Relaxed crystal structures

ZnIn2SiN4 (P-42m), relaxed in r2SCAN:
{"group": "P-42m", "cell": {"a": 4.689, "c": 9.246}, "sites": [["Zn", "2e", 0.5, 0, 0], ["In", "2f", 0.5, 0, 0.5], ["In", "2g", 0, 0, 0.2298], ["Si", "2h", 0.5, 0.5, 0.2368], ["N", "4n", 0.2817, 0.2817, 0.3548], ["N", "4n", 0.2838, 0.2838, 0.8699]]}

ZnIn2SiN4 (I-4), relaxed in r2SCAN:
{"group": "I-4", "cell": {"a": 4.685, "c": 9.224}, "sites": [["In", "2a", 0, 0, 0], ["Si", "2b", 0, 0, 0.5], ["In", "2c", 0, 0.5, 0.25], ["Zn", "2d", 0, 0.5, 0.75], ["N", "8g", 0.2956, 0.2773, 0.1135]]}

ZnIn2SiN4 (P21/c), relaxed in r2SCAN:
{"group": "P2_1/n", "cell": {"a": 6.627, "b": 11.558, "c": 5.422, "beta": 90.91}, "sites": [["Si", "4e", 0.249, 0.4116, 0.2995], ["In", "4e", 0.7421, 0.4274, 0.2146], ["In", "4e", 0.5015, 0.1676, 0.291], ["Zn", "4e", 0.0002, 0.1663, 0.2911], ["N", "4e", 0.0314, 0.3361, 0.199], ["N", "4e", 0.4587, 0.3403, 0.1784], ["N", "4e", 0.2449, 0.0552, 0.2998], ["N", "4e", 0.7592, 0.0937, 0.1226]]}

ZnIn2SiN4 (P21), relaxed in r2SCAN:
{"group": "P112_1", "cell": {"a": 6.669, "b": 11.499, "c": 5.324, "gamma": 89.27}, "sites": [["Si", "2a", 0.1189, 0.0299, -0.0209], ["Zn", "2a", 0.6283, 0.0306, -0.0138], ["Si", "2a", 0.6362, 0.1912, 0.5], ["Zn", "2a", 0.1294, 0.1854, 0.4923], ["In", "2a", 0.8779, 0.272, -0.0039], ["In", "2a", 0.3829, 0.2687, -0.004], ["In", "2a", 0.8724, 0.4475, 0.4976], ["In", "2a", 0.381, 0.4436, 0.4965], ["N", "2a", 0.0913, 0.0284, 0.3165], ["N", "2a", 0.6545, 0.0458, 0.3876], ["N", "2a", 0.6326, 0.1887, 0.8256], ["N", "2a", 0.1331, 0.173, 0.8746], ["N", "2a", 0.8521, 0.2669, 0.4], ["N", "2a", 0.4086, 0.2588, 0.3989], ["N", "2a", 0.875, 0.4536, 0.8993], ["N", "2a", 0.3765, 0.4474, 0.8974]]}

ZnIn2SiN4 (Pc), relaxed in r2SCAN:
{"group": "Pa", "cell": {"a": 5.635, "b": 7.15, "c": 5.253, "beta": 84.62}, "sites": [["Si", "2a", 0.083, 0.1126, 0.125], ["Zn", "2a", 0.2461, 0.5657, 0.1563], ["In", "2a", 0.7114, 0.1189, 0.6458], ["In", "2a", 0.7079, 0.6368, 0.6264], ["N", "2a", 0.3398, -0.0016, -0.0055], ["N", "2a", 0.5687, 0.6517, 0.0226], ["N", "2a", 0.069, 0.1168, 0.455], ["N", "2a", 0.0805, 0.6282, 0.5005]]}
